Relaxed point defects in Sr4Ta2O9 (P-3c1)

Each is one defect in a periodic cell, named by the atoms that it adds and removes. Nearby atoms may have rearranged, and its site needn't be the most stable one. Unless it was free, the lattice is the bulk crystal's, which may come from another functional.

One interstitial Cu atom (CuO54Sr24Ta12, charge +1), loosely relaxed in r2SCAN:
91
Lattice="8.8567 5.1134 0 0 10.2268 0 0 0 15.1723" pbc="T T T"
O 3.106 3.35 0.665
O 1.404 5.883 0.673
O 4.431 6.064 0.685
Sr 8.747 8.79 0.84
Sr 3.293 8.442 0.884
Cu 1.024 10.586 0.908
Sr 5.782 13.44 0.87
Ta 2.966 5.089 1.429
O 6.312 8.547 1.392
O 4.268 10.672 1.413
O 7.155 11.387 1.397
O 0.411 1.565 2.247
Ta 5.919 10.213 2.308
O 1.301 8.981 2.426
O 7.191 4.484 2.461
O 4.252 4.299 2.926
O 1.627 4.359 2.911
Sr 0.288 6.633 2.943
O 3.018 6.603 2.926
Sr 5.672 6.634 2.948
Sr 2.984 2.003 2.957
Ta 8.823 15.244 3.229
O 5.103 8.95 3.797
O 7.418 10.117 3.787
O 5.252 11.546 3.795
Ta 2.976 5.103 4.438
O 7.707 6.12 4.621
O 1.452 10.761 4.642
Sr 0.119 3.203 4.659
Sr 6.044 3.572 4.664
Sr 2.747 8.545 4.656
O 8.612 13.799 4.692
O 2.863 3.355 5.179
O 4.54 5.872 5.181
O 1.508 6.058 5.176
Ta 5.932 10.217 5.33
Ta 0.036 0.033 6.157
O 6.201 11.888 6.247
O 7.252 9.161 6.252
O 4.353 9.616 6.253
Sr 6.072 6.95 6.74
Sr 8.702 12.024 6.748
Sr 3.006 11.742 6.771
O 0.354 1.742 6.894
O 7.232 4.589 6.888
O 1.344 9.132 6.919
O 2.685 3.432 8.287
O 4.591 5.766 8.289
O 1.629 6.239 8.292
Sr 5.748 3.347 8.427
Sr 0.032 3.651 8.427
Sr 3.158 8.416 8.431
O 5.623 8.603 8.974
O 7.51 10.831 8.96
O 4.636 11.356 8.96
Ta 2.973 5.14 9.073
Ta 5.922 10.267 9.88
O 0.143 1.76 9.965
O 7.356 4.303 9.975
O 1.511 9.282 9.999
Sr 2.888 1.99 10.534
O 4.188 4.186 10.53
O 1.538 4.591 10.544
O 3.205 6.677 10.543
Sr 5.747 6.661 10.536
Sr 0.273 6.81 10.533
Ta 0.042 10.245 10.692
O 6.573 8.907 11.435
O 4.433 10.398 11.439
O 6.78 11.493 11.422
Ta 2.972 5.163 12.068
Sr 0.034 3.178 12.197
Sr 6.16 3.588 12.208
O 7.569 5.917 12.191
Sr 2.728 8.694 12.224
O 1.348 10.983 12.245
O 0.005 8.752 12.267
O 2.635 3.439 12.771
O 4.64 5.708 12.769
O 1.673 6.325 12.801
Ta 5.95 10.258 12.903
Ta 8.806 5.194 13.651
O 4.686 9.091 13.812
O 7.598 9.798 13.802
O 5.576 11.936 13.811
Sr 3.157 11.763 14.208
Sr 6.036 7.029 14.283
Sr 8.642 12.002 14.291
O 8.626 6.961 14.395
O 7.406 14.441 14.485
O 1.571 9.585 14.584

One interstitial Cu atom (CuO54Sr24Ta12, charge +3), loosely relaxed in r2SCAN:
91
Lattice="8.8567 5.1134 0 0 10.2268 0 0 0 15.1723" pbc="T T T"
Sr 5.869 3.421 0.404
Sr 2.985 8.452 0.515
Sr 0.045 3.507 0.557
O 7.421 5.438 1.206
O 4.142 6.42 1.246
O 3.56 3.517 1.278
O 1.301 5.518 1.254
O 0.569 8.922 1.257
O 6.567 8.655 1.43
O 6.978 11.625 1.404
O 4.188 10.472 1.468
O 1.098 1.476 1.568
Ta 2.985 5.148 2.123
Ta 5.926 10.261 2.278
Ta 0.109 0.185 2.607
Sr 0.054 6.784 2.984
Sr 5.802 6.883 2.992
Sr 3.087 1.87 3.084
O 2.095 3.998 3.626
O 4.447 4.987 3.634
O 2.399 6.524 3.611
O 5.197 8.993 3.834
O 7.417 10.249 3.801
O 5.247 11.53 3.826
O 7.962 6.352 3.885
O 8.345 14.063 3.893
O 1.527 10.453 3.964
Sr 8.848 8.525 4.596
Sr 2.983 8.603 4.626
Sr 6.001 13.656 4.585
Ta 2.973 5.141 5.2
Ta 5.934 10.258 5.368
Ta 0.019 10.21 5.552
O 3.969 3.738 6.044
O 1.279 4.953 6.07
O 3.655 6.702 6.083
O 7.009 8.921 6.232
O 4.25 9.997 6.248
O 6.554 11.856 6.237
O 0.639 1.615 6.275
O 7.16 4.867 6.288
O 1.088 8.877 6.321
Sr 5.884 6.879 7.11
Sr 2.998 11.948 7.142
Sr 8.848 11.879 7.143
Sr 5.858 3.392 8.035
Sr 0.007 3.461 8.032
Sr 2.973 8.461 8.065
O 7.767 6.462 8.85
O 2.302 3.484 8.935
O 4.604 5.344 8.923
O 1.847 6.42 8.94
O 1.694 10.476 8.883
O 8.219 13.725 8.894
O 5.199 8.639 9.093
O 7.577 10.385 9.106
O 4.889 11.603 9.133
Ta 8.836 5.128 9.62
Ta 2.921 5.082 9.804
Ta 5.882 10.199 9.976
Sr 5.874 6.735 10.547
Sr 2.854 1.685 10.589
Sr 0.008 6.817 10.577
O 7.326 4.88 11.204
O 0.504 1.283 11.276
O 3.608 3.811 11.345
O 3.659 6.347 11.338
O 0.899 8.991 11.282
O 1.438 5.091 11.37
O 4.408 10.358 11.542
O 6.452 8.813 11.565
O 6.764 11.34 11.55
Sr 5.766 13.468 12.088
Sr 3.057 8.457 12.179
Sr 8.797 8.561 12.187
Ta 8.746 15.157 12.557
Ta 2.929 5.079 12.893
Ta 5.869 10.192 13.051
O 7.759 13.868 13.602
O 4.665 4.868 13.705
O 2.287 6.685 13.74
O 1.876 3.716 13.767
O 8.287 6.418 13.911
O 4.712 8.92 13.928
O 7.554 9.823 13.919
O 5.296 11.824 13.896
O 1.434 9.903 13.96
Sr 8.808 11.834 14.612
Sr 5.87 6.889 14.652
Sr 2.986 11.92 14.766
Cu 8.855 5.113 15.169

One interstitial Cu atom (CuO54Sr24Ta12, charge +2, atomic moments summing to 0.9 μB), loosely relaxed in r2SCAN:
91
Lattice="8.8567 5.1134 0 0 10.2268 0 0 0 15.1723" pbc="T T T"
Cu 8.855 5.114 -0.002
Sr 5.871 3.437 0.422
Sr 0.043 3.473 0.515
Sr 2.967 8.466 0.496
O 3.559 3.51 1.289
O 7.335 5.41 1.312
O 1.282 5.47 1.273
O 4.106 6.429 1.264
O 0.603 8.839 1.348
O 6.586 8.663 1.437
O 6.955 11.635 1.42
O 1.063 1.436 1.544
O 4.188 10.452 1.466
Ta 2.973 5.136 2.14
Ta 5.922 10.256 2.289
Ta 0.061 0.12 2.572
Sr 0.054 6.798 2.982
Sr 5.826 6.852 2.983
Sr 3.045 1.833 3.063
O 2.104 3.968 3.649
O 2.373 6.498 3.635
O 4.437 4.994 3.652
O 5.206 8.974 3.838
O 7.404 10.267 3.816
O 5.209 11.517 3.837
O 7.968 6.332 3.92
O 8.308 14.04 3.923
O 1.503 10.428 3.957
Sr 8.835 8.515 4.584
Sr 2.972 8.596 4.607
Sr 5.982 13.648 4.587
Ta 2.964 5.134 5.216
Ta 5.925 10.25 5.372
Ta 0.012 10.219 5.533
O 3.969 3.742 6.067
O 1.267 4.941 6.082
O 3.645 6.701 6.093
O 7.006 8.919 6.238
O 4.239 9.98 6.247
O 6.535 11.851 6.245
O 0.637 1.621 6.277
O 7.155 4.861 6.295
O 1.089 8.877 6.307
Sr 5.889 6.872 7.116
Sr 2.992 11.939 7.134
Sr 8.841 11.891 7.138
Sr 0.014 3.449 8.036
Sr 5.863 3.401 8.04
Sr 2.966 8.468 8.058
O 2.321 3.49 8.926
O 4.616 5.36 8.925
O 1.849 6.421 8.933
O 7.766 6.462 8.861
O 1.7 10.48 8.874
O 8.22 13.719 8.891
O 5.21 8.641 9.079
O 7.587 10.398 9.09
O 4.887 11.598 9.106
Ta 8.843 5.121 9.636
Ta 2.93 5.09 9.802
Ta 5.891 10.206 9.958
Sr 2.872 1.692 10.584
Sr 5.885 6.743 10.565
Sr 0.02 6.827 10.587
O 0.544 1.302 11.246
O 7.352 4.909 11.211
O 0.89 9.011 11.249
O 3.645 3.822 11.336
O 3.651 6.366 11.335
O 1.45 5.075 11.356
O 6.479 8.841 11.539
O 4.418 10.349 11.523
O 6.753 11.371 11.526
Sr 5.81 13.507 12.11
Sr 3.03 8.488 12.189
Sr 8.8 8.545 12.19
Ta 8.795 15.222 12.597
Ta 2.933 5.085 12.882
Ta 5.882 10.205 13.034
O 7.794 13.906 13.627
O 4.667 4.888 13.709
O 2.27 6.678 13.737
O 1.899 3.706 13.754
O 8.25 6.502 13.822
O 4.748 8.913 13.912
O 1.52 9.932 13.859
O 7.572 9.87 13.902
O 5.298 11.83 13.887
Sr 5.887 6.874 14.675
Sr 2.984 11.904 14.749
Sr 8.813 11.867 14.655

One interstitial Cu atom (CuO54Sr24Ta12, charge -1), loosely relaxed in r2SCAN:
91
Lattice="8.8567 5.1134 0 0 10.2268 0 0 0 15.1723" pbc="T T T"
O 6.139 8.538 0.699
O 4.345 10.851 0.702
O 7.261 11.426 0.695
Sr 3.317 8.372 0.838
Sr 0.064 3.31 0.851
Cu 1.229 10.375 0.865
Sr 5.833 13.573 0.89
O 3.362 3.451 1.368
O 1.37 5.59 1.356
O 4.261 6.177 1.377
Ta 5.985 10.258 1.487
Ta 2.958 5.083 2.284
O 1.478 9.116 2.401
O 7.388 14.383 2.498
O 8.302 6.98 2.623
Sr 3.202 11.785 2.95
Sr 8.695 11.948 2.931
Sr 5.919 7.066 3.04
O 4.693 9.309 2.963
O 7.339 9.739 2.964
O 5.696 11.797 2.966
Ta 8.853 5.197 3.107
O 2.282 3.755 3.814
O 4.456 5.162 3.838
O 2.154 6.35 3.82
O 1.274 0.814 4.54
Ta 5.915 10.263 4.48
Sr 2.708 8.697 4.623
Sr 8.809 8.269 4.675
O 0.076 8.725 4.696
Sr 6.201 13.755 4.67
O 7.478 5.784 4.768
O 6.234 8.542 5.213
O 4.258 10.836 5.197
O 7.237 11.394 5.227
Ta 2.972 5.111 5.306
Ta 8.851 15.321 6.137
O 4.2 3.923 6.224
O 1.322 4.659 6.211
O 3.394 6.779 6.191
Sr 2.8 1.871 6.697
Sr 5.826 6.593 6.708
Sr 0.251 6.868 6.71
O 0.131 1.755 6.872
O 1.566 9.37 6.872
O 7.382 14.475 6.984
O 4.479 11.208 8.248
O 5.813 8.474 8.259
O 7.523 10.967 8.267
Sr 5.679 3.358 8.476
Sr 0.103 3.598 8.464
Sr 3.115 8.389 8.464
O 2.56 3.452 8.924
O 4.641 5.596 8.91
O 1.747 6.337 8.921
Ta 5.927 10.225 9.006
Ta 2.982 5.132 9.791
O 7.606 14.148 9.912
O 8.592 6.818 10.002
O 1.704 9.67 10.034
Sr 5.935 7.111 10.516
O 4.613 9.484 10.471
O 7.23 9.461 10.505
O 5.934 11.741 10.484
Sr 3.204 11.776 10.524
Sr 8.624 11.778 10.519
Ta 8.855 15.295 10.719
O 3.871 3.901 11.259
O 1.497 4.98 11.276
O 3.609 6.475 11.274
Ta 5.919 10.225 12.009
O 7.407 5.637 12.144
Sr 8.782 8.29 12.198
O 0.221 8.703 12.21
Sr 2.816 8.715 12.234
Sr 6.218 13.657 12.227
O 1.236 0.959 12.332
O 5.813 8.482 12.733
O 4.407 11.116 12.717
Ta 2.988 5.086 12.808
O 7.435 11.095 12.758
Ta 0.023 0.104 13.742
O 1.681 4.04 13.74
O 4.511 4.392 13.773
O 2.818 6.721 13.78
O 8.219 6.974 14.24
Sr 5.82 6.607 14.298
Sr 0.257 6.935 14.339
Sr 3.036 2.035 14.356
O 1.58 9.248 14.443
O 7.5 14.311 14.428

One O vacancy (O53Sr24Ta12, charge +2), loosely relaxed in r2SCAN:
89
Lattice="8.8567 5.1134 0 0 10.2268 0 0 0 15.1723" pbc="T T T"
Sr 5.801 13.561 0.334
Sr 0.017 3.44 0.398
Sr 2.987 8.471 0.379
O 1.063 1.259 1.428
O 3.582 3.481 1.43
O 7.064 5.26 1.391
O 1.286 5.352 1.391
O 4.074 6.463 1.414
O 0.696 8.609 1.399
O 6.578 8.625 1.423
O 4.161 10.432 1.416
O 6.926 11.605 1.415
Ta 8.752 5.057 2.113
Ta 5.885 10.22 2.248
Ta 2.988 5.126 2.251
Sr 2.949 1.743 2.99
Sr 0.018 6.753 2.985
Sr 5.947 6.849 3.064
O 2.25 3.847 3.812
O 4.468 5.115 3.793
O 8.499 6.311 3.752
O 2.248 6.379 3.771
O 5.133 8.955 3.792
O 7.337 10.226 3.792
O 5.132 11.497 3.791
O 8.51 14.142 3.829
Sr 5.947 13.604 4.516
Sr 0.018 3.472 4.597
Sr 2.95 8.48 4.595
Ta 2.987 5.099 5.332
Ta 5.887 10.232 5.335
Ta 8.757 5.17 5.467
O 0.701 1.617 6.177
O 4.074 3.763 6.169
O 1.285 4.872 6.192
O 7.069 4.965 6.19
O 3.58 6.744 6.156
O 6.927 8.848 6.169
O 1.065 8.967 6.157
O 4.162 10.018 6.167
O 6.579 11.829 6.159
Sr 2.988 1.752 7.203
Sr 0.018 6.787 7.183
Sr 5.8 6.891 7.246
Sr 5.897 3.419 8.064
Sr 8.847 8.515 8.075
Sr 2.911 8.576 8.092
O 8.226 13.763 8.932
O 2.293 3.531 8.974
O 4.644 5.351 8.982
O 1.894 6.487 8.972
O 7.774 6.468 8.963
O 5.216 8.65 8.992
O 1.677 10.506 8.969
O 7.593 10.462 8.961
O 4.846 11.602 8.981
Ta 2.939 5.122 9.844
Ta 8.839 5.124 9.842
Ta 5.894 10.241 9.847
Sr 2.934 1.711 10.621
Sr 5.887 6.821 10.629
Sr 8.847 11.933 10.601
O 0.711 1.267 11.387
O 3.667 3.847 11.375
O 1.471 5.114 11.378
O 7.378 5.11 11.374
O 3.67 6.376 11.381
O 0.716 8.96 11.363
O 6.629 8.962 11.381
O 4.428 10.226 11.377
O 6.63 11.489 11.376
Sr 5.886 3.404 12.125
Sr 2.937 8.514 12.133
Sr 8.848 8.522 12.153
Ta 2.939 5.103 12.911
Ta 5.894 10.211 12.908
Ta 8.839 15.329 12.909
O 1.893 3.737 13.783
O 4.643 4.874 13.774
O 2.294 6.695 13.781
O 8.225 6.689 13.818
O 4.845 8.851 13.774
O 1.677 9.948 13.783
O 7.593 9.991 13.795
O 5.216 11.803 13.763
O 7.775 13.983 13.786
Sr 5.897 6.805 14.688
Sr 2.912 11.874 14.664
Sr 8.847 11.938 14.678

One O vacancy (O53Sr24Ta12), loosely relaxed in r2SCAN:
89
Lattice="8.8567 5.1134 0 0 10.2268 0 0 0 15.1723" pbc="T T T"
Sr 0.003 3.375 0.447
Sr 5.897 3.409 0.435
Sr 2.961 8.522 0.436
O 1.071 1.324 1.433
O 3.601 3.501 1.406
O 1.242 5.317 1.398
O 7.122 5.347 1.423
O 3.998 6.47 1.394
O 0.686 8.609 1.403
O 6.558 8.639 1.4
O 4.193 10.461 1.396
O 6.947 11.595 1.4
Ta 2.954 5.105 2.253
Ta -0.001 10.175 2.263
Ta 5.897 10.229 2.257
Sr 2.921 1.686 3.041
Sr 0.003 6.799 3.02
Sr 5.914 6.816 3.032
O 2.223 3.844 3.797
O 4.415 5.114 3.791
O 2.224 6.385 3.784
O 8.156 6.391 3.807
O 5.16 8.956 3.795
O 7.355 10.231 3.795
O 5.147 11.484 3.8
O 8.146 14.068 3.765
Sr 2.924 8.543 4.537
Sr 5.909 13.631 4.547
Sr 0.001 3.43 4.563
Ta 0.001 0.053 5.314
Ta 2.953 5.123 5.328
Ta 5.897 10.221 5.334
O 7.121 4.877 6.148
O 1.067 8.901 6.143
O 0.686 1.616 6.176
O 3.998 3.759 6.189
O 1.241 4.908 6.184
O 3.597 6.727 6.176
O 6.952 8.858 6.19
O 4.193 9.983 6.194
O 6.555 11.814 6.189
Sr 5.897 6.813 7.144
Sr 0.004 6.851 7.135
Sr 2.961 11.931 7.144
Sr -0.001 3.424 8.016
Sr 5.904 3.414 8.005
Sr 2.955 8.53 8.011
O 2.295 3.527 8.977
O 4.655 5.345 8.974
O 1.903 6.48 8.973
O 7.809 6.478 8.969
O 5.248 8.639 8.977
O 1.706 10.457 8.975
O 7.608 10.463 8.973
O 4.857 11.594 8.978
O 8.204 13.754 8.969
Ta 0.001 0.004 9.835
Ta 2.951 5.117 9.837
Ta 5.905 10.23 9.838
Sr 2.951 1.706 10.602
Sr 0 6.82 10.599
Sr 5.905 6.819 10.601
O 0.729 1.268 11.376
O 3.685 3.846 11.376
O 1.486 5.112 11.377
O 7.392 5.111 11.375
O 3.685 6.379 11.378
O 0.733 8.96 11.374
O 6.639 8.959 11.377
O 4.441 10.227 11.378
O 6.64 11.492 11.38
Sr 0.001 3.407 12.157
Sr 2.954 8.519 12.152
Sr 5.905 13.633 12.153
Ta 2.951 5.108 12.917
Ta 0.001 10.222 12.916
Ta 5.906 10.223 12.918
O 1.904 3.744 13.78
O 4.656 4.882 13.78
O 2.295 6.698 13.777
O 8.203 6.697 13.783
O 4.857 8.859 13.777
O 1.706 9.998 13.776
O 7.608 9.989 13.785
O 5.25 11.813 13.78
O 7.812 13.971 13.781
Sr 0.001 6.8 14.741
Sr 5.903 6.81 14.748
Sr 2.957 11.921 14.743

One O vacancy (O53Sr24Ta12, charge -2), loosely relaxed in r2SCAN:
89
Lattice="8.8567 5.1134 0 0 10.2268 0 0 0 15.1723" pbc="T T T"
Sr 8.807 8.376 0.44
Sr 6.228 13.701 0.503
Sr 2.62 8.651 0.713
O 0.157 8.551 1.198
O 4.23 10.473 1.336
O 3.74 3.51 1.426
O 1.247 5.185 1.411
O 7.121 5.446 1.429
O 3.881 6.514 1.429
O 6.554 8.622 1.394
O 6.966 11.507 1.35
O 0.991 1.436 1.614
Ta 5.896 10.212 2.239
Ta 2.966 5.049 2.27
Ta 0.079 10.153 2.489
Sr 0.017 6.801 2.938
Sr 5.885 6.818 3
Sr 2.94 11.814 3.052
O 2.282 3.776 3.815
O 4.417 5.131 3.821
O 2.183 6.32 3.826
O 5.152 8.97 3.796
O 7.385 10.209 3.781
O 5.207 11.502 3.774
O 8.239 13.981 3.914
O 7.942 6.342 4.03
Sr 0.028 3.376 4.499
Sr 5.939 3.433 4.545
Sr 2.88 8.538 4.53
Ta 2.954 5.107 5.339
Ta 5.922 10.222 5.308
Ta 0.005 0.084 5.43
O 4.011 3.737 6.2
O 7.09 4.802 6.249
O 1.236 4.877 6.19
O 3.596 6.7 6.207
O 1.143 8.944 6.239
O 6.983 8.874 6.181
O 4.221 9.992 6.181
O 6.562 11.816 6.183
O 0.68 1.671 6.262
Sr 5.925 6.81 7.081
Sr 0.018 6.881 7.063
Sr 2.97 11.924 7.119
Sr 5.909 3.418 7.996
Sr 0.009 3.455 7.989
Sr 2.978 8.536 8.004
O 7.81 6.492 8.94
O 5.293 8.639 8.933
O 7.617 10.514 8.927
O 8.236 13.754 8.945
O 2.308 3.531 8.975
O 4.662 5.361 8.977
O 1.901 6.48 8.957
O 1.724 10.487 8.959
O 4.837 11.588 8.953
Ta 0.008 0.019 9.795
Ta 2.953 5.127 9.826
Ta 5.925 10.241 9.789
Sr 5.911 6.836 10.596
Sr 0.012 6.855 10.59
Sr 2.956 11.919 10.605
O 0.705 1.3 11.334
O 7.397 5.086 11.3
O 0.802 9.001 11.338
O 6.685 8.988 11.305
O 4.447 10.186 11.337
O 6.626 11.523 11.315
O 3.686 3.85 11.359
O 1.482 5.116 11.356
O 3.675 6.4 11.373
Sr 0.008 3.414 12.153
Sr 5.903 3.42 12.152
Sr 2.96 8.527 12.277
Ta 0.004 0.019 12.878
Ta 2.949 5.102 12.91
Ta 5.918 10.219 12.869
O 7.867 13.917 13.644
O 8.091 6.682 13.708
O 4.91 8.864 13.736
O 7.618 9.974 13.724
O 5.289 11.814 13.729
O 1.921 3.713 13.753
O 4.65 4.887 13.764
O 2.26 6.665 13.774
O 1.7 10.13 13.778
Sr 8.844 11.845 14.717
Sr 5.779 6.828 14.836
Sr 3.103 12.006 14.804

One O vacancy (O53Sr24Ta12, charge -1, atomic moments summing to 0.5 μB), loosely relaxed in r2SCAN:
89
Lattice="8.8567 5.1134 0 0 10.2268 0 0 0 15.1723" pbc="T T T"
Sr 8.835 8.414 0.447
Sr 6.067 13.674 0.469
Sr 2.757 8.599 0.602
O 0.355 8.548 1.26
O 4.222 10.486 1.339
O 3.684 3.503 1.414
O 1.25 5.242 1.396
O 3.942 6.496 1.406
O 6.551 8.619 1.383
O 6.962 11.543 1.355
O 1.045 1.365 1.519
O 7.152 5.381 1.464
Ta 5.896 10.218 2.226
Ta 2.966 5.075 2.253
Ta 0.059 10.15 2.395
Sr 0.001 6.771 2.968
Sr 5.893 6.828 3.018
Sr 2.945 11.855 3.042
O 2.255 3.809 3.798
O 4.42 5.122 3.799
O 2.205 6.355 3.795
O 5.126 8.979 3.773
O 7.37 10.183 3.763
O 5.208 11.509 3.761
O 8.027 6.349 3.935
O 8.251 14.001 3.865
Sr 0.021 3.391 4.535
Sr 2.882 8.551 4.537
Sr 5.945 13.657 4.535
Ta 2.957 5.116 5.325
Ta 5.909 10.221 5.301
Ta 0.008 0.08 5.401
O 4.007 3.748 6.184
O 7.103 4.83 6.207
O 1.241 4.895 6.179
O 3.598 6.715 6.182
O 1.114 8.944 6.223
O 6.955 8.86 6.167
O 4.208 10.005 6.171
O 6.574 11.81 6.161
O 0.66 1.659 6.252
Sr 5.909 6.81 7.116
Sr 0.016 6.871 7.1
Sr 2.959 11.931 7.127
Sr 5.907 3.414 7.994
Sr 2.971 8.542 8.009
Sr 8.854 8.558 8.007
O 5.283 8.638 8.941
O 7.611 10.503 8.935
O 2.292 3.537 8.986
O 4.658 5.347 8.983
O 1.91 6.488 8.976
O 7.814 6.49 8.964
O 1.713 10.47 8.977
O 4.84 11.587 8.95
O 8.214 13.761 8.964
Ta 0.003 0.013 9.828
Ta 2.952 5.124 9.846
Ta 5.915 10.239 9.803
Sr 5.909 6.836 10.598
Sr 2.959 11.924 10.603
Sr 8.854 11.952 10.593
O 7.394 5.115 11.347
O 6.675 8.982 11.328
O 4.442 10.188 11.341
O 6.616 11.515 11.333
O 0.729 1.279 11.371
O 3.674 3.845 11.381
O 1.484 5.133 11.384
O 3.691 6.386 11.393
O 0.754 8.975 11.369
Sr 5.902 3.422 12.148
Sr 0.011 3.41 12.158
Sr 2.949 8.522 12.224
Ta 2.954 5.109 12.93
Ta 8.855 5.121 12.911
Ta 5.906 10.219 12.885
O 7.602 9.973 13.747
O 5.273 11.817 13.742
O 7.829 13.944 13.715
O 1.905 3.739 13.781
O 4.654 4.871 13.789
O 2.299 6.688 13.8
O 8.14 6.692 13.758
O 4.871 8.872 13.76
O 1.699 10.063 13.791
Sr 8.851 11.864 14.717
Sr 5.823 6.832 14.796
Sr 3.039 11.968 14.77

One O vacancy (O53Sr24Ta12, charge +1, atomic moments summing to 0.4 μB), loosely relaxed in r2SCAN:
89
Lattice="8.8567 5.1134 0 0 10.2268 0 0 0 15.1723" pbc="T T T"
Sr 2.893 8.595 0.477
Sr 5.965 13.635 0.471
Sr 0.005 3.475 0.589
O 1.107 1.342 1.245
O 7.16 5.472 1.238
O 0.545 8.629 1.25
O 3.649 3.567 1.449
O 1.254 5.368 1.45
O 6.543 8.647 1.446
O 4.202 10.474 1.428
O 6.964 11.572 1.421
O 3.98 6.549 1.462
Ta 8.849 5.142 2.114
Ta 2.963 5.142 2.314
Ta 5.897 10.241 2.303
Sr 2.898 1.692 3.019
Sr 8.848 12.023 3.024
Sr 5.964 6.81 3.058
O 8.27 6.483 3.632
O 1.452 10.085 3.621
O 7.972 14.189 3.625
O 2.252 3.846 3.83
O 4.412 5.18 3.849
O 7.369 10.319 3.848
O 5.102 11.469 3.845
O 2.172 6.376 3.857
O 5.234 8.939 3.855
Sr 5.852 3.399 4.565
Sr 0.002 3.478 4.573
Sr 2.988 8.513 4.564
Ta 8.85 5.134 5.192
Ta 2.948 5.126 5.378
Ta 5.897 10.235 5.375
O 0.979 8.842 6.05
O 0.72 1.567 6.065
O 7.145 4.982 6.058
O 4.024 3.786 6.241
O 1.257 4.847 6.244
O 3.553 6.727 6.249
O 6.965 8.879 6.23
O 4.195 9.984 6.24
O 6.54 11.842 6.228
Sr 2.957 1.723 7.134
Sr 0.013 6.809 7.076
Sr 5.863 6.827 7.125
Sr 0.011 3.423 7.996
Sr 2.932 8.515 8.029
Sr 5.899 13.617 8.018
O 7.753 6.449 8.81
O 8.292 13.72 8.786
O 1.696 10.522 8.858
O 4.657 5.271 9.043
O 1.949 6.457 9.028
O 2.263 3.516 9.052
O 5.187 8.619 9.094
O 7.605 10.381 9.063
O 4.892 11.595 9.082
Ta 8.821 5.118 9.619
Ta 2.957 5.087 9.908
Ta 5.898 10.198 9.936
Sr 8.852 11.972 10.541
Sr 5.992 6.724 10.605
Sr 2.875 11.859 10.611
O 7.427 4.804 11.123
O 0.965 8.991 11.195
O 0.523 1.297 11.253
O 3.549 3.746 11.489
O 1.484 5.232 11.467
O 3.812 6.265 11.469
O 6.567 8.87 11.492
O 4.463 10.305 11.491
O 6.74 11.41 11.489
Sr 0.02 3.48 12.127
Sr 3.118 8.435 12.141
Sr 5.828 13.558 12.147
Ta 0.113 10.009 12.64
Ta 2.946 5.087 12.997
Ta 5.932 10.202 13.017
O 1.709 10.095 13.64
O 7.896 13.914 13.625
O 2.368 6.725 13.839
O 1.824 3.77 13.856
O 4.644 4.798 13.857
O 4.802 8.907 13.88
O 7.619 9.85 13.88
O 5.363 11.819 13.876
Sr 3.018 1.757 14.731
Sr 0.009 6.747 14.719
Sr 5.73 6.839 14.82

One interstitial Sr atom (O54Sr25Ta12, charge +2), loosely relaxed in r2SCAN:
91
Lattice="8.8567 5.1134 0 0 10.2268 0 0 0 15.1723" pbc="T T T"
O 4.31 6.042 0.433
O 2.801 3.397 0.596
O 1.411 6.03 0.6
Sr 0.01 3.509 0.832
Sr 5.782 13.526 0.875
Sr 3.435 8.802 1.27
Ta 2.93 5.111 1.395
O 4.447 10.839 1.724
O 7.166 11.632 1.668
O 6.535 8.777 1.807
O 7.231 4.707 2.306
O 0.436 1.793 2.431
O 1.38 9.163 2.428
Ta 6.076 10.409 2.666
O 4.21 4.272 2.784
O 3.179 6.707 2.836
Sr 2.902 2.061 2.945
O 1.576 4.604 2.884
Sr 5.765 6.69 2.914
Sr 0.385 6.87 2.896
Ta 0.021 0.077 3.098
O 5.335 8.946 4.164
O 7.476 10.599 4.193
O 5.045 11.529 4.193
Ta 2.998 5.218 4.352
Sr 0.03 3.312 4.593
Sr 6.091 3.571 4.628
O 7.722 6.208 4.594
O 1.497 10.793 4.641
O 8.562 13.908 4.574
Sr 2.797 8.688 4.685
O 4.687 5.698 5.04
O 2.622 3.518 5.082
O 1.758 6.401 5.118
Ta 5.89 10.294 5.661
Ta 0.019 0.057 6.07
Sr 6.078 6.942 6.507
O 7.245 9.192 6.478
O 4.279 9.711 6.535
Sr 2.961 11.883 6.509
Sr 8.721 12.011 6.491
O 6.184 11.983 6.552
O 0.472 1.724 6.844
O 7.187 4.736 6.823
O 1.202 9.006 6.807
O 1.353 5.818 8.104
O 4.357 6.207 8.086
O 3.15 3.398 8.172
Sr 2.987 8.436 8.268
Sr 0.103 3.527 8.373
Sr 5.827 3.47 8.376
Ta 2.966 5.172 8.852
O 7.576 10.06 9.631
O 4.761 9.006 9.758
O 1.697 9.967 9.79
O 8.24 6.788 9.878
O 5.336 11.939 9.884
O 7.747 13.99 9.918
O 4.397 4.582 10.333
O 2.729 6.637 10.329
Sr 2.969 1.952 10.436
O 1.735 4.176 10.393
Sr 5.69 6.753 10.455
Ta 5.959 10.284 10.512
Ta 8.836 5.15 10.625
Sr 0.203 6.686 10.561
Sr 2.976 8.871 11.593
Ta 2.98 5.021 11.797
O 6.238 8.687 11.954
Sr 6.055 13.499 12.038
O 1.175 0.999 12.132
O 7.429 5.525 12.14
O 4.425 10.682 12.062
O 7.06 11.198 12.051
Sr 8.713 8.382 12.156
O 0.481 8.7 12.16
O 3.438 3.373 12.572
O 4.209 6.284 12.57
O 1.393 5.611 12.719
Ta 5.798 10.068 13.456
Ta 0.098 10.12 13.631
Sr 6.135 6.815 14.065
Sr 2.582 7.225 14.077
Sr 3.013 11.787 14.118
O 4.548 8.86 14.232
O 7.463 9.486 14.199
O 5.598 11.779 14.27
Sr 8.265 11.797 14.326
O 8.679 6.755 14.373
O 7.518 14.203 14.37
O 1.692 9.55 14.521
